Relaxed structures from a DFT study of one Mn atom on free-standing monolayer InSe with one Se vacancy in the upper face

They can include metastable forms and reference structures, such as a clean host or a free molecule. Learned potentials proposed many of the starting structures, and made any amorphous part.

A slab (In32MnSe31, net moment 1 μB), relaxed in r2SCAN+rVV10:
64
Lattice="16.0297 0 0 -8.0149 13.8821 0 0 0 19" pbc="T T F"
Se -0.002 0.01 6.689
Se 4.017 0 6.697
Se 8.013 0.01 6.735
Se 12.009 0 6.697
Se -2.005 3.495 6.698
Se 2 3.494 6.699
Se 6.008 3.48 6.73
Se 10.017 3.48 6.73
Se -4.011 6.95 6.735
Se -0.002 6.953 6.727
Se 4.007 6.95 6.735
Se 8.013 6.95 6.729
Se -6.003 10.416 6.704
Se -2.004 10.418 6.724
Se 2 10.418 6.725
Se 5.999 10.416 6.704
In 2.008 1.169 7.962
In 5.999 1.162 7.997
In 10.028 1.161 7.997
In 14.018 1.169 7.963
In -0.003 4.633 7.991
In 3.997 4.631 7.999
In 8.013 4.637 8.004
In 12.028 4.631 7.998
In -2.004 8.108 8.004
In 2.001 8.108 8.003
In 6.012 8.117 8
In 10.014 8.117 7.999
In -4.011 11.579 7.991
In -0.002 11.574 8.001
In 4.008 11.579 7.991
In 8.013 11.576 7.972
In 1.932 1.123 10.756
In 14.094 1.123 10.757
In 5.998 1.165 10.784
In 10.028 1.165 10.784
In -0.002 4.632 10.78
In 4.002 4.628 10.786
In 8.013 4.635 10.791
In 12.024 4.628 10.786
In -2.004 8.107 10.789
In 2.001 8.107 10.789
In 6.015 8.113 10.786
In 10.012 8.114 10.786
In -4.01 11.577 10.78
In -0.002 11.574 10.786
In 4.007 11.577 10.779
In 8.013 11.664 10.767
Se 3.989 0.007 12.058
Se 8.013 0.011 12.053
Se 12.037 0.006 12.058
Se -1.998 3.465 12.057
Se 1.993 3.464 12.056
Se 6.006 3.476 12.064
Se 10.019 3.476 12.064
Se -4.012 6.948 12.057
Se -0.002 6.944 12.062
Se 4.008 6.948 12.058
Se 8.013 6.952 12.065
Se -6.018 10.433 12.058
Se -2.009 10.422 12.062
Se 2.005 10.423 12.062
Se 6.015 10.433 12.057
Mn -0.001 0.018 12.311

A slab (In32MnSe31, net moment 1 μB), relaxed in r2SCAN+rVV10:
64
Lattice="16.0297 0 0 -8.0149 13.8821 0 0 0 19" pbc="T T F"
Se -7.952 13.872 6.611
Se -1.979 3.478 6.726
Se 2.02 3.534 6.688
Se 0.004 6.963 6.742
Se -5.989 10.381 6.691
Se -1.987 10.409 6.747
Se -3.932 13.864 6.663
Se 8.071 0.012 6.843
Se 10.037 3.444 6.821
Se 6.036 3.476 6.77
Se 8.022 6.931 6.787
Se 12.03 6.919 6.785
Se 4.021 6.969 6.776
Se 2.012 10.433 6.789
Se 6.002 10.453 6.805
Se 12.101 0.013 6.875
In 2.058 1.169 7.894
In 6.006 1.154 8.036
In 0.012 4.64 8.009
In 4.014 4.632 8.016
In -1.996 8.102 8.035
In 1.995 8.106 8.036
In 6.028 8.131 8.021
In 10.033 8.111 8.033
In -4.012 11.572 7.975
In 8.084 11.612 7.99
In 10.086 1.148 8.12
In 14.197 1.179 8.056
In 8.029 4.618 8.071
In 12.069 4.6 8.054
In -0.008 11.557 8.064
In 4 11.575 8.104
In 1.768 1.202 10.709
In 14.715 1.072 10.81
In 5.905 1.157 10.822
In -0.017 4.645 10.801
In 4.007 4.627 10.802
In 12.076 4.556 10.838
In -2.037 8.107 10.822
In 1.947 8.06 10.821
In 6.029 8.07 10.806
In 10.001 8.112 10.818
In -4.091 11.591 10.764
In -0.093 11.556 10.848
In 8.029 11.802 10.797
In 10.036 1.147 10.911
In 8.027 4.604 10.86
In 3.769 11.478 10.884
Se 3.802 0.037 12.007
Se 7.937 0.006 12.091
Se -1.937 3.381 12.073
Se 1.998 3.485 12.061
Se 5.992 3.466 12.105
Se -0.049 6.931 12.111
Se 8.012 6.943 12.118
Se 12.003 6.912 12.076
Se 4.001 6.955 12.079
Se -2.122 10.431 12.093
Se 9.94 10.454 12.063
Se 10.044 3.47 12.154
Se 1.832 10.317 12.176
Se 5.867 10.395 12.201
Mn 6.111 12.877 12.342
Se 3.809 13.682 12.389

A slab (In32MnSe31, net moment 3 μB), relaxed in r2SCAN+rVV10:
64
Lattice="16.0297 0 0 -8.0149 13.8821 0 0 0 19" pbc="T T F"
Mn 5.971 12.716 6.089
Se 3.981 13.871 7.431
Se 7.919 13.86 7.417
Se 7.97 0.025 7.544
Se -2.022 3.522 7.455
Se 5.966 3.468 7.533
Se 9.987 3.486 7.519
Se 3.988 6.925 7.547
Se 7.993 6.943 7.52
Se -4.022 6.965 7.52
Se -0.007 6.955 7.512
Se -6.01 10.421 7.479
Se -2.015 10.433 7.513
Se 1.99 10.426 7.499
Se 5.983 10.433 7.464
Se 3.938 0.005 7.563
Se 1.954 3.441 7.56
In 5.947 1.161 8.829
In 9.957 1.195 8.816
In 13.978 1.243 8.823
In -0.04 4.646 8.811
In 3.959 4.603 8.827
In 7.972 4.627 8.801
In 12.013 4.642 8.774
In -2.007 8.119 8.79
In 1.982 8.113 8.795
In 5.995 8.055 8.824
In 10 8.126 8.783
In -4.026 11.56 8.82
In -0.018 11.578 8.795
In 3.959 11.569 8.809
In 8.046 11.559 8.848
In 1.951 1.15 8.902
In 5.899 1.149 11.617
In 10.076 1.18 11.613
In 14.365 1.228 11.647
In 3.923 4.556 11.615
In 7.959 4.622 11.588
In 12.013 4.639 11.56
In -0.023 4.656 11.605
In -1.986 8.125 11.579
In 2.022 8.143 11.579
In 10.005 8.12 11.569
In 6.043 8.173 11.62
In -3.996 11.565 11.614
In 0.034 11.59 11.58
In 4.096 11.645 11.591
In 1.429 0.823 11.663
In 8.246 11.881 11.67
Se 3.824 0.012 12.808
Se 8.007 0.029 12.828
Se 12.192 0.089 12.797
Se 1.894 3.309 12.793
Se 10 3.506 12.848
Se 4.01 6.945 12.827
Se -4.006 6.962 12.822
Se 2.081 10.473 12.837
Se 6.162 10.563 12.794
Se 5.965 3.466 12.886
Se -2.034 3.554 12.901
Se 8.017 6.944 12.857
Se 0.028 6.986 12.859
Se -5.963 10.38 12.911
Se -1.957 10.434 12.865

A slab (In32MnSe31, net moment 3 μB), relaxed in r2SCAN+rVV10:
64
Lattice="16.0297 0 0 -8.0149 13.8821 0 0 0 19" pbc="T T F"
Mn 5.98 12.713 6.087
Se 5.983 10.412 7.439
Se 7.945 13.828 7.422
Se -2.001 3.489 7.48
Se 5.979 3.452 7.536
Se 10.004 3.469 7.524
Se -4.001 6.937 7.521
Se 0.007 6.941 7.516
Se 3.999 6.91 7.546
Se 8.006 6.924 7.521
Se -5.985 10.39 7.459
Se -2.002 10.419 7.512
Se 2.002 10.414 7.502
Se 4.008 13.865 7.466
Se 7.986 0.012 7.551
Se 1.967 3.428 7.567
Se -4.065 13.875 7.563
In 5.959 1.146 8.831
In 9.97 1.182 8.827
In 14.026 1.209 8.848
In -0.022 4.636 8.822
In 3.973 4.591 8.831
In 7.986 4.608 8.803
In 12.031 4.618 8.785
In 6.007 8.043 8.818
In -1.994 8.106 8.791
In 1.997 8.099 8.798
In 10.019 8.103 8.777
In -4.018 11.543 8.812
In 3.978 11.546 8.814
In 8.059 11.504 8.834
In -0.006 11.563 8.799
In 1.966 1.134 8.906
In 5.899 1.139 11.62
In 10.095 1.166 11.623
In 3.94 4.556 11.619
In 7.976 4.601 11.591
In 12.029 4.625 11.571
In -0.005 4.66 11.617
In -1.98 8.122 11.58
In 2.033 8.137 11.583
In 10.017 8.105 11.563
In 6.052 8.154 11.615
In -4.002 11.555 11.606
In 0.039 11.582 11.583
In 4.111 11.625 11.596
In 1.422 0.855 11.67
In 14.408 1.22 11.668
In 8.232 11.851 11.66
Se 3.804 0.005 12.798
Se 8.013 0.021 12.83
Se 12.224 0.074 12.796
Se 1.917 3.331 12.813
Se 4.021 6.939 12.832
Se 8.029 6.926 12.85
Se -3.996 6.952 12.823
Se 2.086 10.468 12.84
Se 6.161 10.528 12.803
Se -2.014 3.546 12.913
Se 5.978 3.453 12.89
Se 10.016 3.49 12.859
Se 0.034 6.991 12.865
Se -5.962 10.364 12.903
Se -1.961 10.434 12.862

A slab (In32MnSe31, net moment 1 μB), relaxed in r2SCAN+rVV10:
64
Lattice="16.0297 0 0 -8.0149 13.8821 0 0 0 19" pbc="T T F"
Se 0.127 0.108 6.508
Se 2.051 3.635 6.468
Se -3.864 13.858 6.524
Se 6.061 3.511 6.699
Se 14.01 3.485 6.697
Se -0.015 6.964 6.695
Se -2.012 10.404 6.691
Se 2.007 10.404 6.745
Se -6.028 10.458 6.72
Se 0.088 13.878 6.696
Se 10.036 3.48 6.762
Se 4.061 7.031 6.798
Se 8.001 6.992 6.809
Se 11.984 6.957 6.779
Se 6.065 10.476 6.832
Se 4.07 13.829 6.802
In 2.195 1.31 7.759
In 14.195 1.14 7.887
In 6.052 1.157 7.906
In 0.055 4.614 7.893
In 4.003 4.64 7.926
In -4.004 11.628 7.946
In 10.078 1.152 7.987
In 12.044 4.635 8.031
In 8.029 4.654 8.032
In -2.006 8.112 7.996
In 1.974 8.09 8.015
In 10.009 8.184 8.046
In -0.024 11.566 7.968
In 8.086 11.777 8.011
In 6.041 8.181 8.114
In 4.005 11.515 8.062
In 2.047 0.972 10.526
In 14.215 0.935 10.693
In 6.051 1.163 10.694
In 0.001 4.495 10.685
In 3.937 4.501 10.709
In -0.15 11.535 10.749
In -4.068 11.602 10.745
In 8.346 12.602 10.664
In 9.962 1.158 10.771
In 12.029 4.58 10.816
In 8.021 4.661 10.819
In 1.895 7.986 10.8
In -2.055 8.059 10.778
In 9.924 8.259 10.831
In 3.745 11.313 10.838
In 5.96 8.08 10.906
Se 1.953 3.251 11.93
Se 4.081 0.041 11.98
Se 14.064 3.264 11.978
Se 6 3.458 12.005
Se -0.096 6.781 12.03
Se 3.914 6.799 12.022
Se 11.943 6.949 12.038
Se -2.122 10.376 12.05
Se 9.814 10.677 11.976
Se -0.004 13.847 12.041
Se 10.017 3.434 12.096
Se 8.011 6.967 12.135
Se 1.724 10.293 12.111
Se 4.01 13.754 12.057
Mn 6.176 12.418 12.35
Se 5.45 10.127 12.532

A slab (In32MnSe31, net moment 3 μB), relaxed in r2SCAN+rVV10:
64
Lattice="16.0297 0 0 -8.0149 13.8821 0 0 0 19" pbc="T T F"
Se 2.044 3.667 6.634
Se 4.132 0.005 6.731
Se 0.111 0.216 6.723
Se -5.953 10.478 6.843
Se 8.096 -0.001 6.886
Se 6.046 3.534 6.887
Se 10.034 3.493 6.9
Se 13.992 3.504 6.856
Se -0.016 6.984 6.899
Se 4.016 7.027 6.913
Se 7.995 7.007 6.944
Se -1.974 10.421 6.858
Se 4.031 13.847 6.912
Se 11.96 6.994 6.96
Se 2.031 10.415 6.974
Se 6.115 10.5 7.526
In 2.203 1.384 7.966
In 6.058 1.176 8.089
In 14.094 1.178 8.143
In 0.03 4.613 8.071
In 3.981 4.659 8.108
In -3.939 11.64 8.135
In 10.068 1.185 8.177
In 8.05 4.663 8.184
In 12.032 4.654 8.193
In -2.02 8.133 8.176
In 1.982 8.088 8.225
In 9.978 8.217 8.219
In -0.019 11.581 8.182
In 8.458 11.997 8.237
In 5.995 7.945 8.357
In 3.846 11.683 8.369
Mn 6.486 10.943 10.001
In 2.119 1.014 10.737
In 14.064 0.766 10.946
In 6.081 1.17 10.871
In -0.026 4.463 10.86
In 3.912 4.501 10.903
In -4.062 11.612 10.94
In 10.035 1.157 10.969
In 12.03 4.573 10.979
In 8.04 4.668 10.972
In 1.896 7.987 11.01
In -2.076 8.077 10.953
In 9.876 8.286 11.011
In -0.121 11.539 10.971
In 8.31 12.786 11.036
In 5.855 7.889 11.147
In 3.733 11.535 11.202
Se 14.045 3.224 12.112
Se 1.94 3.268 12.145
Se 9.798 10.712 12.141
Se 4.123 0.048 12.178
Se 6.006 3.478 12.158
Se -0.124 6.776 12.184
Se 11.909 6.967 12.18
Se -2.111 10.381 12.244
Se 0.013 13.866 12.21
Se 10.007 3.462 12.258
Se 3.826 6.745 12.326
Se 8.002 6.947 12.331
Se 1.771 10.283 12.343
Se 5.834 10.286 12.254
Se 3.938 13.87 12.366

A slab (In32MnSe31, net moment 3 μB), relaxed in r2SCAN+rVV10:
64
Lattice="16.0297 0 0 -8.0149 13.8821 0 0 0 19" pbc="T T F"
Se 5.477 10.122 6.444
Mn 6.291 12.395 6.518
Se -0.019 0.223 6.708
Se -2.024 3.577 6.925
Se 7.998 0.001 7.024
Se 10.025 3.449 6.989
Se 5.984 3.451 7.001
Se -0.043 6.942 6.984
Se 3.965 6.872 7.042
Se 8.04 6.936 6.996
Se 11.984 6.991 7.034
Se -2.092 10.431 7.034
Se 1.831 10.399 6.959
Se 4.116 13.796 7.032
Se 1.968 3.414 7.077
Se 9.943 10.475 7.077
Se -4.037 13.861 7.085
In 6.004 8.138 8.168
In 3.901 11.364 8.232
In 5.987 1.16 8.32
In 10 1.152 8.282
In 14.105 1.321 8.29
In 3.981 4.572 8.322
In 7.994 4.607 8.258
In -0.024 4.652 8.3
In 12.014 4.657 8.262
In -2.017 8.116 8.3
In 1.95 8.087 8.254
In 9.991 8.152 8.319
In -0.092 11.567 8.31
In 1.968 1.1 8.401
In -4.066 11.556 8.386
In 7.96 11.615 8.479
In 7.997 4.59 11.047
In 12.058 4.613 11.043
In 2.022 8.148 11.037
In 6.088 8.209 10.984
In 4.151 11.552 11.009
In 10.125 1.139 11.075
In 5.918 1.152 11.112
In 14.468 1.214 11.1
In 3.98 4.574 11.098
In 0.015 4.686 11.098
In -1.974 8.132 11.092
In 10.041 8.117 11.105
In 0.031 11.587 11.084
In 1.449 0.95 11.186
In -4.013 11.546 11.177
In 8.324 11.853 11.309
Se 12.28 0.029 12.169
Se 4.071 6.99 12.224
Se 3.799 0.041 12.298
Se 8.042 0.035 12.312
Se 1.954 3.412 12.328
Se 10.04 3.462 12.307
Se -3.974 6.921 12.327
Se 7.998 6.928 12.281
Se 2.102 10.474 12.299
Se 6.172 10.505 12.304
Se -1.981 3.515 12.372
Se 6.008 3.464 12.379
Se 0.047 7.004 12.364
Se -1.943 10.436 12.397
Se -5.893 10.313 12.556

A slab (In32MnSe31, net moment 1 μB), relaxed in r2SCAN+rVV10:
64
Lattice="16.0297 0 0 -8.0149 13.8821 0 0 0 19" pbc="T T F"
Se -0.002 0 6.514
Se -2.01 3.49 7.094
Se 2.007 3.49 7.094
Se 6.013 3.473 7.135
Se 10.013 3.473 7.135
Se -0.002 6.938 7.13
Se 8.013 6.937 7.134
Se -5.999 10.399 7.094
Se -2.009 10.414 7.13
Se 2.005 10.414 7.13
Se 5.995 10.399 7.094
Se -3.991 13.877 7.094
Se 3.987 13.877 7.093
Se 8.013 0.009 7.155
Se 4.013 6.937 7.156
Se 12.013 6.937 7.155
In 1.856 1.073 8.16
In 14.171 1.073 8.16
In 8.013 11.738 8.16
In 5.99 1.161 8.408
In 10.036 1.161 8.407
In -0.002 4.612 8.39
In 3.999 4.609 8.408
In 8.013 4.628 8.415
In 12.027 4.609 8.407
In -2.001 8.101 8.404
In 1.997 8.101 8.404
In 6.023 8.113 8.408
In 10.004 8.113 8.407
In -4.024 11.577 8.39
In -0.002 11.564 8.404
In 4.02 11.577 8.39
Mn -0.002 0.001 9.833
In 5.99 1.171 11.192
In 10.036 1.171 11.192
In -0.002 4.607 11.18
In 4.008 4.604 11.193
In 8.013 4.628 11.203
In 12.018 4.604 11.192
In -2.001 8.101 11.187
In 1.997 8.101 11.188
In 6.031 8.108 11.193
In 9.996 8.108 11.192
In -4.026 11.579 11.179
In -0.002 11.563 11.187
In 4.023 11.579 11.179
In 1.801 1.04 11.369
In 14.225 1.041 11.368
In 8.013 11.802 11.368
Se 8.013 0.007 12.446
Se 4.011 6.938 12.447
Se 12.015 6.938 12.446
Se 3.976 0.007 12.469
Se 12.051 0.007 12.469
Se 1.992 3.441 12.47
Se 14.033 3.441 12.469
Se 6.01 3.471 12.486
Se 10.016 3.471 12.485
Se -0.002 6.927 12.459
Se 8.013 6.94 12.485
Se -2.018 10.419 12.458
Se 2.014 10.419 12.459
Se 6.03 10.435 12.469
Se 9.996 10.435 12.469

A slab (In32MnSe31, net moment 1 μB), relaxed in r2SCAN+rVV10:
64
Lattice="16.0297 0 0 -8.0149 13.8821 0 0 0 19" pbc="T T F"
Se -2.016 3.524 6.713
Se 2.013 3.524 6.711
Se 6.012 3.448 6.826
Se 10.015 3.448 6.826
Se -0.001 6.949 6.834
Se 4.031 6.958 6.836
Se 11.996 6.957 6.834
Se -2.023 10.398 6.848
Se 2.019 10.397 6.847
Se -3.974 13.826 6.759
Se -0.001 13.848 6.806
Se 3.97 13.825 6.76
Se 8.014 6.939 6.868
Se 6.079 10.438 6.934
Se 9.946 10.437 6.933
Se 8.014 13.866 6.939
In 2.085 1.217 7.985
In 13.943 1.216 7.983
In -0.001 4.604 8.04
In 6.006 1.117 8.074
In 10.02 1.118 8.074
In 3.999 4.625 8.067
In 8.013 4.61 8.105
In 12.027 4.625 8.067
In -2.017 8.085 8.112
In 2.014 8.086 8.112
In 6.02 8.108 8.148
In 10.008 8.107 8.147
In -0.001 11.545 8.103
In -4.033 11.555 8.124
In 4.027 11.554 8.125
In 8.014 11.611 8.415
In 2.194 1.204 10.776
In 13.832 1.201 10.774
In -0.002 4.565 10.834
In 6.026 1.105 10.862
In 10 1.106 10.862
In 3.993 4.583 10.857
In 8.013 4.584 10.886
In 12.032 4.583 10.857
In 5.988 8.023 10.94
In 10.039 8.023 10.94
In -2.009 8.064 10.895
In 2.005 8.065 10.896
In -4.039 11.531 10.915
In -0.002 11.524 10.888
In 4.032 11.53 10.916
Mn 8.012 10.727 11.09
In 8.015 13.313 11.134
Se 5.995 3.421 12.133
Se 10.03 3.421 12.134
Se -0.002 6.871 12.132
Se 1.99 3.422 12.153
Se 14.036 3.421 12.151
Se 3.979 6.861 12.182
Se 8.013 6.87 12.202
Se 12.048 6.861 12.183
Se -2.002 10.376 12.168
Se 1.996 10.376 12.171
Se -0.002 13.842 12.162
Se -3.977 13.857 12.192
Se 3.973 13.856 12.192
Se -5.938 10.303 12.288
Se 5.932 10.304 12.289

A slab (In32MnSe31, net moment 1 μB), relaxed in r2SCAN+rVV10:
64
Lattice="16.0297 0 0 -8.0149 13.8821 0 0 0 19" pbc="T T F"
Se 0.026 0.053 6.612
Se -2.016 3.499 6.692
Se 2.028 3.539 6.665
Se 0.008 6.952 6.747
Se -5.99 10.423 6.726
Se -1.981 10.398 6.744
Se -3.942 13.859 6.688
Se 6.03 3.484 6.77
Se 10.015 3.475 6.788
Se 4.049 6.978 6.842
Se 8.004 6.964 6.82
Se 12.011 6.952 6.785
Se 2.028 10.403 6.789
Se 4.043 13.848 6.808
Se 0.033 13.873 6.777
Se 6.063 10.468 6.872
In 2.045 1.191 7.896
In 10.058 1.148 8.023
In 6.02 1.154 8.017
In 14.104 1.19 7.992
In 0.003 4.617 7.975
In 4.005 4.619 8.037
In 12.043 4.627 8.033
In -1.993 8.097 8.036
In -3.989 11.567 8.009
In 0.005 11.551 8.037
In 8.015 4.639 8.072
In 1.993 8.092 8.064
In 10.021 8.145 8.053
In 6.039 8.156 8.118
In 4.012 11.552 8.104
In 8.12 11.698 8.056
In 1.923 0.926 10.711
In 14.241 1.046 10.799
In 6.012 1.151 10.802
In 10.004 1.18 10.807
In -0.021 4.539 10.764
In 3.958 4.532 10.823
In 12.028 4.598 10.819
In 1.948 8.017 10.848
In -2.01 8.059 10.824
In 9.986 8.173 10.837
In -3.999 11.54 10.802
In -0.06 11.533 10.822
In 8.283 12.2 10.811
In 8.003 4.644 10.861
In 6.015 8.113 10.909
In 3.813 11.401 10.885
Se 1.935 3.271 12.007
Se 14.026 3.374 12.064
Se 6 3.45 12.106
Se 10.021 3.462 12.119
Se -0.04 6.824 12.095
Se 3.977 6.867 12.091
Se 11.99 6.932 12.076
Se -2.035 10.369 12.112
Se -6.055 10.508 12.071
Se -3.997 13.865 12.061
Se 0.01 13.864 12.081
Se 8.03 6.958 12.154
Se 1.838 10.304 12.176
Se 3.921 13.759 12.202
Mn 6.192 12.731 12.344
Se 5.743 10.334 12.388

A slab (In32MnSe31, net moment 3 μB), relaxed in r2SCAN+rVV10:
64
Lattice="16.0297 0 0 -8.0149 13.8821 0 0 0 19" pbc="T T F"
Se -3.806 13.8 6.634
Se 2.08 3.552 6.731
Se -7.763 13.851 6.725
Se -1.909 3.468 6.839
Se 6.093 3.45 6.884
Se 10.078 3.398 6.942
Se 0.033 6.942 6.854
Se 8.053 6.922 6.898
Se 4.057 6.993 6.883
Se 10.038 10.349 6.853
Se -1.966 10.358 6.897
Se 6 10.427 6.905
Se 0.09 13.828 6.912
Se 12.046 6.844 6.956
Se 2.027 10.415 6.971
Se 12.167 0.022 7.527
In 2.309 1.193 7.968
In 6.036 1.1 8.107
In 0.105 4.631 8.13
In 4.057 4.639 8.087
In -3.995 11.582 8.069
In 8.071 11.595 8.14
In 14.63 1.311 8.239
In 12.116 4.517 8.215
In 8.074 4.618 8.181
In -1.97 8.047 8.173
In 2.014 8.056 8.178
In 6.07 8.107 8.175
In 10.056 8.077 8.189
In -0.011 11.536 8.224
In 9.893 1.197 8.354
In 4.035 11.346 8.368
Mn 12.736 0.12 10.003
In 1.951 1.307 10.74
In 5.865 1.119 10.902
In 0.017 4.537 10.935
In 4.064 4.665 10.868
In -2.047 8.027 10.95
In -4.154 11.61 10.858
In 7.698 11.783 10.943
In 15.24 0.793 11.038
In 12.125 4.394 11.008
In 8.074 4.608 10.969
In 1.925 7.988 10.967
In 6.032 8.095 10.967
In 9.983 8.117 10.976
In -0.142 11.513 11.009
In 9.774 1.105 11.144
In 3.846 11.319 11.2
Se 3.814 0.027 12.146
Se 14.184 3.116 12.148
Se 9.82 10.537 12.108
Se 6.024 3.445 12.155
Se 2.113 3.53 12.174
Se -0.072 6.84 12.241
Se 11.997 6.814 12.176
Se 4.01 6.944 12.206
Se -2.2 10.367 12.182
Se 10.03 3.437 12.328
Se 8.013 6.916 12.255
Se 1.779 10.251 12.343
Se -0.248 13.806 12.325
Se 3.819 13.762 12.253
Se 5.975 10.339 12.366
